Relaxed surfaces of AlTa6Bi (P4/mmm)

Miller indices refer to the conventional cell with roughly a = 3.4 Å, c = 40.7 Å. A slab's termination, or an adsorbate's site, needn't be the most stable one. Unless it was free, the lattice is the bulk crystal's, which may come from another functional.

A (101) slab (12 Al, 12 Bi and 72 Ta atoms), relaxed in r2SCAN with the first 36 atoms held:
96
Lattice="3.4003 0 0 0 40.7662 0 0 0 28.2107" pbc="T T F"
Ta 0 31.182 11.656
Ta 1.7 13.318 11.867
Ta 0 34.093 11.9
Bi 1.7 16.558 12.138
Ta 0 37.224 12.162
Bi 1.7 19.816 12.411
Al 0 40.199 12.411
Ta 0 2.408 12.66
Bi 1.7 23.074 12.684
Ta 0 5.539 12.922
Ta 1.7 26.314 12.955
Ta 0 8.45 13.166
Ta 1.7 29.525 13.224
Ta 0 11.582 13.428
Al 1.7 32.498 13.473
Ta 0 14.652 13.685
Ta 1.7 35.472 13.722
Ta 1.7 38.605 13.984
Ta 1.7 0.743 14.227
Ta 1.7 3.877 14.489
Ta 0 24.696 14.526
Al 1.7 6.85 14.738
Ta 0 27.766 14.783
Ta 1.7 9.823 14.987
Ta 0 30.899 15.045
Ta 1.7 13.034 15.256
Ta 0 33.809 15.288
Bi 1.7 16.274 15.527
Ta 0 36.94 15.551
Bi 1.7 19.532 15.8
Al 0 39.915 15.8
Ta 0 2.124 16.049
Bi 1.7 22.79 16.072
Ta 0 5.255 16.311
Ta 1.7 26.03 16.343
Ta 0 8.166 16.554
Ta 0 25.889 7.703
Ta 1.7 1.294 7.847
Ta 1.7 4.315 7.936
Al 1.7 7.382 8.129
Ta 0 28.521 8.174
Bi 1.7 16.702 8.318
Ta 0 31.554 8.356
Ta 1.7 10.418 8.496
Ta 0 34.317 8.565
Ta 1.7 13.588 8.761
Bi 1.7 23.675 8.817
Al 0 40.268 8.93
Ta 0 37.279 8.961
Ta 0 2.668 9.349
Bi 1.7 19.757 9.366
Ta 0 5.755 9.519
Ta 1.7 26.746 9.619
Ta 0 8.747 9.77
Ta 1.7 29.927 9.846
Ta 0 11.881 10.076
Al 1.7 32.798 10.102
Ta 0 15.059 10.234
Ta 1.7 35.67 10.345
Ta 1.7 38.822 10.559
Ta 1.7 0.947 10.806
Ta 1.7 4.14 11.136
Ta 0 24.949 11.057
Al 1.7 7.122 11.338
Ta 0 28.1 11.416
Ta 1.7 10.101 11.618
Ta 1.7 29.247 16.593
Ta 0 11.248 16.795
Al 1.7 32.226 16.872
Ta 1.7 35.208 17.075
Ta 0 14.4 17.154
Ta 1.7 38.401 17.405
Ta 1.7 0.526 17.652
Ta 1.7 3.678 17.865
Ta 0 24.289 17.976
Al 1.7 6.55 18.109
Ta 0 27.467 18.135
Ta 1.7 9.421 18.365
Ta 0 30.601 18.441
Ta 1.7 12.602 18.591
Ta 0 33.593 18.691
Bi 1.7 19.591 18.844
Ta 0 36.68 18.861
Ta 0 2.069 19.25
Al 0 39.847 19.28
Bi 1.7 15.673 19.394
Ta 1.7 25.761 19.45
Ta 0 5.031 19.645
Ta 1.7 28.93 19.715
Ta 0 7.794 19.854
Bi 1.7 22.646 19.892
Ta 0 10.827 20.036
Al 1.7 31.966 20.082
Ta 1.7 35.033 20.275
Ta 1.7 38.054 20.363
Ta 0 13.459 20.507
